Relaxed surfaces of HfN2Zn (P3m1)

Miller indices refer to the conventional cell with roughly a = 3.2 Å, c = 5.3 Å. A slab's termination, or an adsorbate's site, needn't be the most stable one. Unless it was free, the lattice is the bulk crystal's, which may come from another functional.

A (01-11) slab (24 Hf, 48 N and 24 Zn atoms), relaxed in r2SCAN with the first 44 atoms held:
96
Lattice="6.1986 0 0 -2.7991 12.531 0 0 0 29.8885" pbc="T T F"
Hf 3.349 2.455 11.923
Hf 4.199 5.587 11.923
Hf -1.15 8.72 11.923
Hf -0.3 11.853 11.923
N 4.495 0.462 12.118
N 5.345 3.595 12.118
N -0.004 6.728 12.118
N 0.846 9.86 12.118
Zn 0.022 1.676 12.463
Zn 0.872 4.809 12.463
Zn 1.721 7.941 12.463
Zn 2.571 11.074 12.463
N 3.366 2.45 14.037
N 4.216 5.583 14.037
N -1.133 8.716 14.037
N -0.283 11.848 14.037
Hf 4.199 0.542 14.405
Hf 5.049 3.675 14.405
Hf -0.3 6.808 14.405
Hf 0.55 9.941 14.405
N -0.004 1.683 14.6
N 0.846 4.815 14.6
N 1.696 7.948 14.6
N 2.546 11.081 14.6
Zn 1.721 2.896 14.944
Zn 2.571 6.029 14.944
Zn 3.421 9.162 14.944
Zn -1.928 12.295 14.944
N 4.216 0.538 16.519
N 5.066 3.671 16.519
N -0.283 6.803 16.519
N 0.567 9.936 16.519
Hf -0.3 1.763 16.886
Hf 0.55 4.896 16.886
Hf 1.4 8.028 16.886
Hf 2.25 11.161 16.886
N 1.696 2.903 17.081
N 2.546 6.036 17.081
N 3.396 9.169 17.081
N -1.953 12.301 17.081
Zn 2.571 0.984 17.426
Zn 3.421 4.117 17.426
Zn 4.271 7.25 17.426
Zn -1.078 10.382 17.426
N -2.778 12.53 8.934
Zn 1.726 11.619 9.032
Zn 5.203 1.629 9.099
N 1.654 6.275 9.108
N 2.506 9.527 9.128
N 0.743 3.023 9.169
Hf 1.759 1.218 9.466
Hf 2.358 4.393 9.505
Hf 3.21 7.527 9.517
Hf -1.945 10.598 9.484
N 3.553 2.47 9.579
Zn -0.106 6.768 9.585
N -0.071 11.722 9.638
N 4.361 5.61 9.679
N -0.968 8.637 9.683
Zn -0.749 4.022 9.78
Zn 0.792 9.475 9.935
N 1.665 1.223 11.526
N -1.99 10.639 11.546
N 2.492 4.358 11.566
N 3.339 7.508 11.586
N -0.284 1.751 19.02
N 0.573 4.878 19.025
N 1.448 8.044 19.024
N 2.285 11.144 19.029
Hf 1.365 3 19.356
Hf 2.213 6.139 19.447
Hf 3.098 9.238 19.38
Hf -2.284 12.389 19.362
N 2.545 0.981 19.591
N 3.367 4.099 19.586
N 4.304 7.247 19.597
N -1.1 10.405 19.586
Zn 4.277 2.223 19.87
Zn -1.048 5.3 19.907
Zn -0.185 8.428 19.903
Zn 0.632 11.578 19.86
N 1.42 2.922 21.538
N 2.411 6.111 21.472
N 3.187 9.223 21.545
N -2.193 12.387 21.539
Hf 2.379 1.046 21.672
Hf 3.153 4.246 21.693
Hf 4.23 7.212 21.709
Hf -1.264 10.427 21.683
N 4.244 2.161 21.988
N 5.002 5.236 21.986
N -0.306 8.571 21.976
N 0.6 11.603 21.979
Zn 5.025 0.274 22.062
Zn -0.329 3.481 22.077
Zn 1.391 9.484 22.058
